Relaxed structures: LaScNiP2

Films of LaScNiP2 with (10-10) faces were cut to different thicknesses. Each has the bulk's composition, and bare surfaces. Indices refer to the conventional cell of the ordered crystal (P63mc). The in-plane lattice was held at the bulk's, and all atoms relaxed.

LaScNiP2 (P63mc), relaxed in PBEsol:
{"group": "P6_3mc", "cell": {"a": 3.987, "c": 13.37}, "sites": [["La", "2b", "1/3", "2/3", 0.9997], ["Ni", "2a", 0, 0, 0.1737], ["P", "2a", 0, 0, 0.3571], ["P", "2b", "1/3", "2/3", 0.6381], ["Sc", "2b", "1/3", "2/3", 0.2657]]}

The (10-10) surface of LaScNiP2 (P63mc), 3.5 Å film, relaxed in r2SCAN:
10
Lattice="4.0239 0 0 0 13.569 0 0 0 15.3019" pbc="T T F"
Sc 0 3.491 5.414
P 2.012 1.958 5.691
Ni 2.012 3.816 7.075
La 0 0.564 7.191
P 0 4.631 7.602
P 0 11.416 7.7
La 0 7.349 8.111
Ni 2.012 10.601 8.227
P 2.012 8.743 9.611
Sc 0 10.275 9.888

The (10-10) surface of LaScNiP2 (P63mc), 3.5 Å film, relaxed in PBEsol:
10
Lattice="3.9869 0 0 0 13.3696 0 0 0 15.3019" pbc="T T F"
Sc 0 3.443 5.407
P 1.993 1.906 5.671
Ni 1.993 3.706 7.096
La 0 0.627 7.228
P 0 4.566 7.595
P 0 11.25 7.707
La 0 7.311 8.074
Ni 1.993 10.391 8.206
P 1.993 8.591 9.631
Sc 0 10.128 9.895

The (10-10) surface of LaScNiP2 (P63mc), 6.9 Å film, relaxed in r2SCAN:
20
Lattice="4.0239 0 0 0 13.569 0 0 0 18.7548" pbc="T T F"
La 0 7.632 6.723
P 0 10.563 6.747
Sc 0 3.746 6.826
P 2.012 2.031 6.879
Ni 2.012 10.434 7.69
La 0 13.388 7.687
Ni 2.012 5.653 8.187
P 2.012 8.144 8.571
P 0 4.977 9.108
Sc 2.012 3.059 9.334
Sc 0 9.844 9.421
P 2.012 11.762 9.647
P 0 1.36 10.183
Ni 0 12.438 10.568
Ni 0 3.649 11.065
La 2.012 6.603 11.068
P 0 8.815 11.876
Sc 2.012 10.531 11.929
La 2.012 0.848 12.031
P 2.012 3.778 12.008

The (10-10) surface of LaScNiP2 (P63mc), 6.9 Å film, relaxed in PBEsol:
20
Lattice="3.9869 0 0 0 13.3696 0 0 0 18.7548" pbc="T T F"
La 0 7.506 6.762
P 0 10.39 6.753
P 1.993 1.997 6.897
Sc 0 3.7 6.865
Ni 1.993 10.261 7.689
La 0 13.196 7.691
Ni 1.993 5.593 8.218
P 1.993 8.027 8.595
P 0 4.92 9.145
Sc 1.993 3.015 9.326
Sc 0 9.7 9.428
P 1.993 11.605 9.61
P 0 1.342 10.16
Ni 0 12.278 10.537
Ni 0 3.576 11.065
La 1.993 6.511 11.064
P 0 8.682 11.858
Sc 1.993 10.385 11.89
La 1.993 0.821 11.992
P 1.993 3.705 12.002

The (10-10) surface of LaScNiP2 (P63mc), 10.4 Å film, relaxed in r2SCAN:
30
Lattice="4.0239 0 0 0 13.569 0 0 0 22.2076" pbc="T T F"
La 0 6.889 6.6
Sc 0 3.378 6.67
P 0 11.354 6.743
P 2.012 2.045 7.492
Ni 2.012 4.649 7.636
Ni 2.012 11.001 7.609
P 2.012 8.635 7.682
La 0 13.56 8.544
P 0 5.005 8.832
Sc 0 9.847 8.9
Sc 2.012 3.226 9.878
P 2.012 11.636 9.901
La 2.012 6.817 10.08
P 0 1.927 10.939
Ni 0 4.474 11.11
Ni 0 11.258 11.097
P 0 8.711 11.268
La 2.012 0.033 12.128
P 2.012 4.851 12.307
Sc 2.012 10.011 12.33
Sc 0 3.062 13.308
P 0 11.789 13.375
La 0 6.775 13.664
P 2.012 1.85 14.526
Ni 2.012 4.217 14.599
Ni 2.012 11.433 14.571
P 2.012 8.83 14.716
P 0 4.569 15.464
Sc 0 10.163 15.538
La 0 0.104 15.608

The (10-10) surface of LaScNiP2 (P63mc), 10.4 Å film, relaxed in PBEsol:
30
Lattice="3.9869 0 0 0 13.3696 0 0 0 22.2076" pbc="T T F"
La 0 6.79 6.632
Sc 0 3.316 6.701
P 0 11.171 6.769
P 1.993 2.005 7.53
Ni 1.993 10.854 7.636
Ni 1.993 4.593 7.667
P 1.993 8.519 7.7
La 0 13.36 8.6
P 0 4.929 8.845
Sc 0 9.69 8.934
Sc 1.993 3.177 9.885
P 1.993 11.462 9.916
La 1.993 6.724 10.078
P 0 1.893 10.932
Ni 0 4.425 11.113
Ni 0 11.11 11.094
P 0 8.578 11.276
La 1.993 0.04 12.13
P 1.993 4.777 12.291
Sc 1.993 9.862 12.322
Sc 0 3.005 13.273
P 0 11.613 13.362
La 0 6.675 13.608
P 1.993 1.834 14.507
Ni 1.993 11.278 14.541
Ni 1.993 4.169 14.572
P 1.993 8.689 14.678
P 0 4.486 15.438
Sc 0 10.001 15.507
La 0 0.105 15.575

The (10-10) surface of LaScNiP2 (P63mc), 13.8 Å film, relaxed in r2SCAN:
40
Lattice="4.0239 0 0 0 13.569 0 0 0 25.6605" pbc="T T F"
Sc 0 3.344 6.646
La 0 6.852 6.574
P 0 11.441 6.731
P 2.012 2.036 7.512
Ni 2.012 4.592 7.629
P 2.012 8.654 7.588
Ni 2.012 11.059 7.586
La 0 0.012 8.596
P 0 4.974 8.813
Sc 0 9.861 8.826
Sc 2.012 3.205 9.894
P 2.012 11.635 9.895
La 2.012 6.805 9.991
P 0 1.95 11.032
Ni 0 4.434 11.108
Ni 0 11.224 11.086
P 0 8.706 11.173
La 2.012 0.009 12.168
P 2.012 4.919 12.275
Sc 2.012 9.978 12.265
Sc 0 3.194 13.395
P 0 11.703 13.386
La 0 6.793 13.492
P 2.012 1.921 14.487
Ni 2.012 4.439 14.575
P 2.012 8.735 14.628
Ni 2.012 11.218 14.552
La 0 0.02 15.67
P 0 4.85 15.766
Sc 0 9.989 15.766
Sc 2.012 3.077 16.834
P 2.012 11.758 16.847
La 2.012 6.797 17.065
Ni 0 11.376 18.032
P 0 1.869 18.072
Ni 0 4.274 18.074
P 0 8.82 18.149
P 2.012 4.656 18.929
Sc 2.012 10.128 19.014
La 2.012 0.067 19.087

The (10-10) surface of LaScNiP2 (P63mc), 13.8 Å film, relaxed in PBEsol:
40
Lattice="3.9869 0 0 0 13.3696 0 0 0 25.6605" pbc="T T F"
La 0 6.747 6.627
Sc 0 3.279 6.686
P 0 11.279 6.778
P 1.993 1.996 7.566
P 1.993 8.542 7.618
Ni 1.993 10.914 7.628
Ni 1.993 4.524 7.68
La 0 0.018 8.674
P 0 4.892 8.847
Sc 0 9.707 8.872
Sc 1.993 3.15 9.921
P 1.993 11.458 9.922
La 1.993 6.71 10.006
P 0 1.917 11.053
Ni 0 4.382 11.126
Ni 0 11.071 11.101
P 0 8.574 11.191
La 1.993 0.009 12.182
P 1.993 4.847 12.273
Sc 1.993 9.823 12.268
Sc 0 3.138 13.392
P 0 11.532 13.388
La 0 6.694 13.478
P 1.993 1.889 14.469
Ni 1.993 11.067 14.535
Ni 1.993 4.386 14.56
P 1.993 8.602 14.607
La 0 0.025 15.654
P 0 4.774 15.739
Sc 0 9.835 15.74
Sc 1.993 3.022 16.788
P 1.993 11.577 16.814
La 1.993 6.703 16.986
P 0 1.858 18.042
Ni 0 4.229 18.032
Ni 0 11.209 17.981
P 0 8.681 18.095
P 1.993 4.594 18.883
La 1.993 0.062 19.033
Sc 1.993 9.964 18.974
